Relaxed point defects in CaLaSc3RuSn2 (P4/mmm)

Each is one defect in a periodic cell, named by the atoms that it adds and removes. Nearby atoms may have rearranged, and its site needn't be the most stable one. Unless it was free, the lattice is the bulk crystal's, which may come from another functional.

One interstitial N atom (Ca8La8NRu8Sc24Sn16, net moment 0.9 μB), relaxed in r2SCAN with the lattice free:
65
Lattice="9.1444 0 0 0 9.1444 0 -13.7166 -13.7166 19.8493" pbc="T T T"
Sn -0.013 -0.024 2.046
Sn 4.598 -0.024 2.046
Sn -0.013 4.587 2.046
Sn 4.598 4.587 2.046
Ca 2.293 2.282 2.686
Ca 6.865 2.282 2.779
Ca 2.293 6.854 2.779
Ca 6.865 6.854 2.796
La 0.01 -0.001 5.418
La 4.576 -0.001 5.418
La 0.01 4.565 5.418
La 4.576 4.565 5.418
Sn -2.279 -2.29 6.19
Sn 2.293 -2.29 6.184
Sn -2.279 2.282 6.184
Sn 2.293 2.282 6.172
Sc -2.279 -4.578 8.392
Sc 2.293 -4.578 8.39
Sc -4.567 -2.29 8.392
Sc 0.008 -2.29 8.392
Sc -2.279 -0.003 8.392
Sc 2.293 -0.003 8.39
Sc -4.567 2.282 8.39
Sc 0.008 2.282 8.39
Ru -4.565 -4.577 9.922
Ru 0.007 -4.577 9.922
Ru -6.851 -2.29 9.922
Ru -2.279 -2.29 9.921
Ru -4.565 -0.004 9.922
Ru 0.007 -0.004 9.922
Ru -6.851 2.282 9.923
Ru -2.279 2.282 9.922
Sc -4.564 -6.863 11.452
Sc 0.005 -6.863 11.452
Sc -6.851 -4.575 11.452
Sc -2.279 -4.575 11.454
Sc -4.564 -2.29 11.454
Sc 0.005 -2.29 11.454
Sc -6.851 -0.006 11.452
Sc -2.279 -0.006 11.454
Sn -6.851 -6.863 13.654
Sn -2.279 -6.863 13.66
Sn -6.851 -2.29 13.66
Sn -2.279 -2.29 13.672
La -9.141 -9.152 14.425
La -4.562 -9.152 14.425
La -9.141 -4.573 14.425
La -4.562 -4.573 14.425
Ca -6.851 -6.863 17.048
Ca -6.851 -11.435 17.065
Ca -11.424 -6.863 17.065
Ca -11.424 -11.435 17.158
Sn -9.118 -9.129 17.798
Sn -4.585 -9.129 17.798
Sn -9.118 -4.596 17.798
Sn -4.585 -4.596 17.798
Sc -6.851 -13.689 19.846
Sc -11.424 -13.604 19.846
Sc -13.593 -11.435 19.846
N -11.424 -11.435 19.846
Sc -9.254 -11.435 19.846
Sc -11.424 -9.266 19.846
Sc -6.851 -9.181 19.846
Sc -13.677 -6.863 19.846
Sc -9.17 -6.863 19.846
